Relaxed surfaces of SnNiF6 (R-3)

Miller indices refer to the conventional cell with roughly a = 5.0 Å, c = 13.8 Å. A slab's termination, or an adsorbate's site, needn't be the most stable one. Unless it was free, the lattice is the bulk crystal's, which may come from another functional.

A (01-12) slab (24 F, 4 Ni and 4 Sn atoms), relaxed in HSE06+D4 with the first 18 atoms held:
32
Lattice="5.0772 0 0 0 10.9263 0 0 0 21.6818" pbc="T T F"
F 1.88 2.957 5.837
F 1.88 8.421 5.837
F 4.182 2.005 7.235
F 3.588 4.77 7.203
F 4.182 7.468 7.235
F 3.588 10.233 7.203
Sn 2.559 3.104 7.598
Sn 2.559 8.568 7.598
Ni 5.066 0.394 7.891
Ni 5.066 5.857 7.891
F 1.621 1.44 8.199
F 1.005 4.213 8.193
F 1.621 6.903 8.199
F 1.005 9.676 8.193
F 3.23 3.279 9.467
F 3.23 8.742 9.467
F 4.386 0.569 9.715
F 4.386 6.033 9.715
F 0.912 2.399 10.99
F 1.517 5.095 10.994
F 0.912 7.863 10.989
F 1.517 10.558 10.994
Ni 2.544 3.454 11.291
Ni 2.544 8.917 11.291
Sn 5.05 0.743 11.582
Sn 5.05 6.206 11.582
F 3.438 1.842 11.947
F 3.438 7.306 11.947
F 4.02 4.551 11.981
F 4.02 10.014 11.981
F 0.656 0.886 13.337
F 0.656 6.35 13.337

A (01-12) slab with CO added as an adsorbate (1 C, 24 F, 4 Ni, 1 O and 4 Sn atoms), relaxed in HSE06+D4 with the first 18 atoms held:
34
Lattice="5.0772 0 0 0 10.9263 0 0 0 21.6818" pbc="T T F"
F 1.88 2.957 5.837
F 1.88 8.421 5.837
F 4.182 2.005 7.235
F 3.588 4.77 7.203
F 4.182 7.468 7.235
F 3.588 10.233 7.203
Sn 2.559 3.104 7.598
Sn 2.559 8.568 7.598
Ni 5.066 0.394 7.891
Ni 5.066 5.857 7.891
F 1.621 1.44 8.199
F 1.005 4.213 8.193
F 1.621 6.903 8.199
F 1.005 9.676 8.193
F 3.23 3.279 9.467
F 3.23 8.742 9.467
F 4.386 0.569 9.715
F 4.386 6.033 9.715
F 0.944 2.38 10.898
F 1.602 5.16 10.889
F 0.968 7.889 11.011
F 1.568 10.549 11.017
Ni 2.615 8.918 11.305
Ni 2.537 3.474 11.379
Sn 0.048 6.206 11.54
Sn 0.021 0.751 11.55
F 3.48 1.811 11.938
F 4.152 4.53 11.949
F 3.524 7.309 11.973
F 4.09 10.015 12.002
F 0.708 0.975 13.309
F 0.755 6.275 13.303
C 1.968 3.593 13.407
O 1.796 3.619 14.507
